Relaxed surfaces of HfUC2 (R-3m)

Miller indices refer to the conventional cell with roughly a = 3.4 Å, c = 16.5 Å. A slab's termination, or an adsorbate's site, needn't be the most stable one. Unless it was free, the lattice is the bulk crystal's, which may come from another functional.

A (10-14) slab with N added as an adsorbate (C16Hf8NU8), relaxed in RPBE with the first 16 atoms held:
33
Lattice="6.7668 0 0 0 6.8859 0 0 0 22.7088" pbc="T T F"
U 1.692 1.506 6.429
U 5.075 1.506 6.429
C 0 3.243 6.538
C 3.383 3.243 6.538
C 0 6.703 6.518
C 3.383 6.703 6.518
Hf 1.692 5.011 6.669
Hf 5.075 5.011 6.669
C 1.692 1.474 8.874
C 5.075 1.474 8.874
U 0 3.209 8.932
U 3.383 3.209 8.932
C 1.692 5.021 8.862
C 5.075 5.021 8.862
Hf 0 6.684 8.925
Hf 3.383 6.684 8.925
Hf 1.692 1.405 11.278
Hf 5.075 1.403 11.273
C 3.386 3.065 11.349
C 6.765 3.066 11.348
U 1.692 4.897 11.313
U 5.075 4.886 11.268
C 3.386 6.615 11.333
C 6.765 6.615 11.334
Hf 3.421 3.061 13.529
Hf 6.73 3.061 13.528
C 1.692 4.79 13.637
C 5.078 4.856 13.645
C 1.692 1.409 13.682
C 5.075 1.424 13.68
U 0.01 6.605 13.804
U 3.375 6.606 13.805
N 1.694 5.452 14.853
